Relaxed crystal structures

K2TaNbO6 (P4mm), relaxed in r2SCAN:
{"group": "P4mm", "cell": {"a": 5.633, "c": 4.044}, "sites": [["K", "2c", 0.5, 0, 0], ["Nb", "1a", 0, 0, 0.518], ["Ta", "1b", 0.5, 0.5, 0.5079], ["O", "1a", 0, 0, 0.9778], ["O", "1b", 0.5, 0.5, 0.9804], ["O", "4d", 0.2502, 0.2502, 0.4821]]}

K2TaNbO6 (Pm), relaxed in r2SCAN:
{"group": "Pm", "cell": {"a": 4.013, "b": 5.656, "c": 5.662, "beta": 90.11}, "sites": [["K", "1a", 0, 0, 0], ["K", "1b", 0, 0.5, 0.4985], ["Ta", "1a", 0.5026, 0, 0.4916], ["Nb", "1b", 0.5166, 0.5, 0.9907], ["O", "1a", 0.9873, 0, 0.5096], ["O", "1b", 0.9845, 0.5, 0.0086], ["O", "2c", 0.4878, 0.2492, 0.2605], ["O", "2c", 0.4879, 0.2503, 0.7601]]}

RbNbO3 (P4mm), relaxed in r2SCAN:
{"group": "P4mm", "cell": {"a": 3.837, "c": 5.507}, "sites": [["Rb", "1a", 0, 0, 0], ["Nb", "1b", 0.5, 0.5, 0.4915], ["O", "1b", 0.5, 0.5, 0.8144], ["O", "2c", 0.5, 0, 0.4023]]}

RbNbO3 (P4mm), relaxed in HSEsol:
{"group": "P4mm", "cell": {"a": 3.792, "c": 5.504}, "sites": [["Rb", "1a", 0, 0, 0], ["Nb", "1b", 0.5, 0.5, 0.4883], ["O", "1b", 0.5, 0.5, 0.8082], ["O", "2c", 0.5, 0, 0.3979]]}

TaNbO5 (P21/m), relaxed in r2SCAN:
{"group": "P2_1/m", "cell": {"a": 12.949, "b": 3.83, "c": 3.925, "beta": 90.58}, "sites": [["Nb", "2e", 0.1038, 0.25, 0.9419], ["Ta", "2e", 0.3961, 0.25, 0.0436], ["O", "2e", 0.2499, 0.25, -0.0008], ["O", "2e", 0.1005, 0.25, 0.4876], ["O", "2e", 0.3984, 0.25, 0.5107], ["O", "2e", 0.9347, 0.25, 0.0028], ["O", "2e", 0.5647, 0.25, 0.9969]]}

Rb2TaNbO6 (P4mm), relaxed in r2SCAN:
{"group": "P4mm", "cell": {"a": 5.661, "c": 4.243}, "sites": [["Rb", "2c", 0.5, 0, 0], ["Nb", "1a", 0, 0, 0.5251], ["Ta", "1b", 0.5, 0.5, 0.5218], ["O", "1a", 0, 0, 0.9535], ["O", "1b", 0.5, 0.5, 0.9568], ["O", "4d", 0.2504, 0.2504, 0.4765]]}

KNaTaNbO6 (P42mc), relaxed in r2SCAN:
{"group": "P4_2mc", "cell": {"a": 5.597, "c": 8.047}, "sites": [["K", "2c", 0, 0.5, 0], ["Na", "2c", 0, 0.5, 0.5235], ["Nb", "2a", 0, 0, 0.2586], ["Ta", "2b", 0.5, 0.5, 0.2538], ["O", "2a", 0, 0, 0.4889], ["O", "2b", 0.5, 0.5, 0.4897], ["O", "8f", 0.2519, 0.2483, 0.2375]]}

CsBa2TaNb2O10 (P4/mmm), relaxed in r2SCAN:
{"group": "P4/mmm", "cell": {"a": 3.972, "c": 15.828}, "sites": [["Cs", "1d", 0.5, 0.5, 0.5], ["Ba", "2h", 0.5, 0.5, 0.144], ["Ta", "1a", 0, 0, 0], ["Nb", "2g", 0, 0, 0.2903], ["O", "2f", 0, 0.5, 0], ["O", "2g", 0, 0, 0.1244], ["O", "4i", 0, 0.5, 0.2655], ["O", "2g", 0, 0, 0.401]]}

KNbO3 (P4mm), relaxed in r2SCAN:
{"group": "P4mm", "cell": {"a": 3.975, "c": 4.108}, "sites": [["K", "1a", 0, 0, 0], ["Nb", "1b", 0.5, 0.5, 0.5171], ["O", "1b", 0.5, 0.5, 0.9663], ["O", "2c", 0.5, 0, 0.4731]]}

K3TaNb2O9 (Cmm2), relaxed in r2SCAN:
{"group": "Cmm2", "cell": {"a": 16.889, "b": 5.63, "c": 4.063}, "sites": [["K", "2b", 0, 0.5, 0], ["K", "4d", 0.1668, 0, 0.0011], ["Ta", "2a", 0, 0, 0.5096], ["Nb", "4d", 0.3334, 0, 0.5182], ["O", "2a", 0, 0, 0.9775], ["O", "4d", 0.3334, 0, 0.9747], ["O", "8f", 0.0832, 0.2497, 0.4799], ["O", "4c", 0.25, 0.25, 0.4794]]}

K2TaNbO6 (P-1), relaxed in r2SCAN:
{"group": "P-1", "cell": {"a": 5.071, "b": 8.136, "c": 8.72, "alpha": 114.28, "beta": 93.7, "gamma": 94.62}, "sites": [["K", "1a", 0, 0, 0], ["K", "1b", 0, 0, 0.5], ["K", "2i", 0.4076, 0.6954, 0.0914], ["Ta", "2i", 0.0261, 0.515, 0.311], ["Nb", "2i", 0.4962, 0.2748, 0.3479], ["O", "2i", 0.1026, 0.3816, 0.82], ["O", "2i", 0.212, 0.7252, 0.7811], ["O", "2i", 0.2334, 0.4216, 0.5075], ["O", "2i", 0.2839, 0.7262, 0.4599], ["O", "2i", 0.3016, 0.3771, 0.1979], ["O", "2i", 0.3399, 0.0468, 0.259]]}
